Relaxed structures: Fm-3m Pt(111) on P3121 AlAsO4(01-12)

10 cells of Pt(111) on 1 of AlAsO4(01-12), with [1-21] along [2-1-10]; the film is strained by +2.9% and +1.5% in the plane and −2.7% along its normal. The learned potential PET-MAD placed the film on the substrate, for up to three pairs of terminations. DFT then relaxed up to 6 Å on each side of the interface, with the rest of the substrate held and the rest of the film rigid, and the same atoms of each slab alone.

The interface (Al18As18O72Pt60), relaxed in r2SCAN+rVV10:
168
Lattice="4.9585 0 0 0 14.1191 0 0 0 46.08" pbc="T T F"
O 3.459 9.316 6.766
O 2.095 3.025 7.232
O 4.76 0.698 7.672
O 4.281 5.431 7.661
O 1.508 7.55 7.684
As 2.613 8.801 8.04
As 3.171 4.163 8.067
Al 0.727 2.214 8.15
O 2.534 13.107 8.216
Al 0.78 6.212 8.524
O 0.008 12.183 8.528
As 4.095 13.603 8.624
O 4.285 3.105 8.769
O 1.953 4.907 8.931
O 1.782 10.094 8.857
Al 1.63 11.778 8.95
O 3.569 8.296 9.389
O 1.459 1.613 9.619
O 0.967 6.855 10.174
O 3.972 13.967 10.279
O 1.796 12.07 10.919
Al 3.614 8.933 11.002
O 4.242 5.036 11.088
As 1.125 1.987 11.217
O 4.547 10.475 11.326
Al 2.819 13.523 11.516
O 1.927 3.401 11.595
As 0.222 6.349 11.563
O 4.486 2.2 11.656
O 2.071 9.417 11.716
As 1.114 10.758 11.944
O 1.722 0.654 12.035
Al 3.6 3.691 11.953
O 4.238 7.649 12.02
O 1.236 5.972 12.857
O 3.72 13.052 12.931
O 3.716 4.123 13.649
O 1.241 11.162 13.576
O 1.759 2.447 14.487
O 4.201 9.442 14.471
Al 1.12 6.404 14.553
As 3.593 13.457 14.563
O 4.437 0.767 14.858
O 2.001 7.886 14.88
As 2.731 3.742 14.957
Al 0.239 10.801 14.957
O 2.001 13.716 15.035
O 4.437 6.716 15.057
Al 1.12 1.079 15.361
O 1.759 5.036 15.428
As 3.593 8.146 15.352
O 4.201 12.161 15.444
O 3.716 3.36 16.265
O 1.241 10.44 16.339
O 3.72 8.55 16.984
O 1.236 1.511 17.058
O 1.722 6.83 17.88
O 4.238 13.954 17.895
Al 3.6 3.792 17.962
As 1.114 10.845 17.971
O 4.48 5.274 18.288
O 1.958 12.274 18.266
As 0.252 1.13 18.366
Al 2.718 8.189 18.366
O 4.48 11.104 18.443
O 1.958 4.104 18.465
O 4.238 2.424 18.837
As 1.114 5.533 18.761
Al 3.6 12.586 18.77
O 1.722 9.549 18.852
O 1.236 0.748 19.674
O 3.72 7.828 19.748
O 1.241 5.938 20.392
O 3.716 13.018 20.466
O 4.191 4.199 21.348
O 1.789 11.348 21.317
Al 1.138 1.169 21.382
As 3.592 8.232 21.369
O 4.433 9.655 21.658
O 2.022 2.635 21.777
Al 0.227 5.579 21.769
O 2.002 8.485 21.819
As 2.759 12.635 21.789
O 4.458 1.49 21.893
Al 1.122 9.966 22.145
As 3.612 2.899 22.233
O 4.201 6.949 22.25
O 1.79 13.923 22.251
O 1.276 5.252 23.124
O 3.758 12.259 23.079
O 1.218 10.349 23.841
O 3.769 3.283 23.859
As 1.109 5.618 24.748
Al 3.755 12.694 24.784
O 4.226 8.699 24.878
O 4.704 0.014 25.102
O 1.949 1.548 25.085
O 1.96 7.018 25.111
O 4.468 5.866 25.186
As 0.338 9.953 25.203
Al 2.854 3.019 25.329
O 2.135 12.961 25.373
O 1.683 4.306 25.616
Al 3.583 7.304 25.729
O 4.388 11.299 25.673
As 1.25 0.216 25.868
O 1.516 9.569 26.348
O 3.913 3.133 26.757
Pt 1.128 0.394 28.185
Pt 3.636 4.673 28.227
Pt 3.662 7.476 28.167
Pt 1.127 8.879 28.242
Pt 3.565 1.766 28.263
Pt 1.188 6.095 28.32
Pt 1.214 3.266 28.374
Pt 3.665 10.307 28.359
Pt 1.214 11.736 28.369
Pt 3.682 13.073 28.353
Pt 2.934 6.031 30.446
Pt 2.838 0.472 30.463
Pt 0.353 1.814 30.499
Pt 0.398 4.665 30.543
Pt 0.407 7.537 30.462
Pt 2.857 8.864 30.509
Pt 0.393 13.142 30.547
Pt 2.853 3.258 30.55
Pt 0.388 10.315 30.557
Pt 2.878 11.713 30.589
Pt 4.482 0.42 32.7
Pt 1.999 1.825 32.707
Pt 4.492 3.251 32.712
Pt 2.027 4.669 32.728
Pt 4.508 6.081 32.685
Pt 2.039 7.454 32.685
Pt 4.508 8.871 32.698
Pt 2.025 10.289 32.724
Pt 4.51 11.709 32.745
Pt 2.026 13.144 32.703
Pt 1.176 0.411 34.887
Pt 3.655 1.823 34.887
Pt 1.176 3.235 34.887
Pt 3.655 4.647 34.887
Pt 1.176 6.059 34.887
Pt 3.655 7.47 34.887
Pt 1.176 8.882 34.887
Pt 3.655 10.294 34.887
Pt 1.176 11.706 34.887
Pt 3.655 13.118 34.887
Pt 2.823 0.412 37.074
Pt 0.343 1.825 37.074
Pt 2.823 3.236 37.074
Pt 0.343 4.648 37.074
Pt 2.823 6.06 37.074
Pt 0.343 7.472 37.074
Pt 2.823 8.884 37.074
Pt 0.343 10.296 37.074
Pt 2.823 11.708 37.074
Pt 0.343 13.12 37.074
Pt 4.469 0.416 39.299
Pt 1.99 1.827 39.299
Pt 4.469 3.239 39.299
Pt 1.99 4.651 39.299
Pt 4.469 6.063 39.299
Pt 1.99 7.475 39.299
Pt 4.469 8.887 39.299
Pt 1.99 10.299 39.299
Pt 4.469 11.711 39.299
Pt 1.99 13.123 39.299

The strained slab of Fm-3m Pt(111) alone (Pt60), relaxed in r2SCAN+rVV10:
60
Lattice="4.9585 0 0 0 14.1191 0 0 0 25.6" pbc="T T F"
Pt 1.204 0.395 7.326
Pt 3.683 1.806 7.326
Pt 1.204 3.219 7.326
Pt 3.683 4.631 7.326
Pt 1.203 6.043 7.326
Pt 3.683 7.455 7.326
Pt 1.204 8.867 7.325
Pt 3.682 10.279 7.326
Pt 1.203 11.691 7.325
Pt 3.683 13.102 7.326
Pt 2.842 0.391 9.546
Pt 0.362 1.803 9.546
Pt 2.841 3.215 9.546
Pt 0.362 4.627 9.546
Pt 2.842 6.039 9.546
Pt 0.363 7.451 9.546
Pt 2.841 8.863 9.546
Pt 0.362 10.275 9.546
Pt 2.841 11.687 9.546
Pt 0.362 13.099 9.546
Pt 4.487 0.389 11.722
Pt 2.007 1.801 11.722
Pt 4.487 3.213 11.722
Pt 2.007 4.625 11.722
Pt 4.487 6.037 11.722
Pt 2.007 7.448 11.722
Pt 4.487 8.86 11.722
Pt 2.007 10.272 11.722
Pt 4.486 11.684 11.722
Pt 2.007 13.096 11.722
Pt 1.171 0.388 13.895
Pt 3.651 1.8 13.895
Pt 1.171 3.212 13.895
Pt 3.651 4.624 13.895
Pt 1.171 6.036 13.895
Pt 3.651 7.448 13.895
Pt 1.171 8.86 13.895
Pt 3.651 10.272 13.895
Pt 1.171 11.684 13.895
Pt 3.651 13.095 13.895
Pt 2.818 0.39 16.081
Pt 0.339 1.802 16.081
Pt 2.818 3.214 16.081
Pt 0.339 4.626 16.081
Pt 2.818 6.037 16.081
Pt 0.339 7.449 16.081
Pt 2.818 8.861 16.081
Pt 0.339 10.273 16.081
Pt 2.818 11.685 16.081
Pt 0.339 13.097 16.081
Pt 4.464 0.393 18.307
Pt 1.985 1.805 18.307
Pt 4.464 3.217 18.307
Pt 1.985 4.629 18.307
Pt 4.464 6.041 18.307
Pt 1.985 7.452 18.307
Pt 4.464 8.864 18.307
Pt 1.985 10.276 18.307
Pt 4.464 11.688 18.307
Pt 1.985 13.1 18.307
